Relaxed crystal structures

SrRhP (P213), relaxed in r2SCAN:
{"group": "P2_13", "cell": {"a": 6.333}, "sites": [["Sr", "4a", 0.1212, 0.1212, 0.1212], ["Rh", "4a", 0.4073, 0.4073, 0.4073], ["P", "4a", 0.8375, 0.8375, 0.8375]]}

CaRhP (P213), relaxed in r2SCAN:
{"group": "P2_13", "cell": {"a": 6.167}, "sites": [["Ca", "4a", 0.1103, 0.1103, 0.1103], ["Rh", "4a", 0.4137, 0.4137, 0.4137], ["P", "4a", 0.8269, 0.8269, 0.8269]]}

RaRhP (P213), relaxed in r2SCAN:
{"group": "P2_13", "cell": {"a": 6.602}, "sites": [["Ra", "4a", 0.1351, 0.1351, 0.1351], ["Rh", "4a", 0.4022, 0.4022, 0.4022], ["P", "4a", 0.8477, 0.8477, 0.8477]]}

MgRhP (P213), relaxed in r2SCAN:
{"group": "P2_13", "cell": {"a": 5.902}, "sites": [["Mg", "4a", 0.1168, 0.1168, 0.1168], ["Rh", "4a", 0.4324, 0.4324, 0.4324], ["P", "4a", 0.8018, 0.8018, 0.8018]]}

MgRhP (P-62m), relaxed in r2SCAN:
{"group": "P-62m", "cell": {"a": 6.381, "c": 3.711}, "sites": [["Mg", "3f", 0.4166, 0, 0], ["Rh", "3g", 0.7554, 0, 0.5], ["P", "1a", 0, 0, 0], ["P", "2d", "1/3", "2/3", 0.5]]}
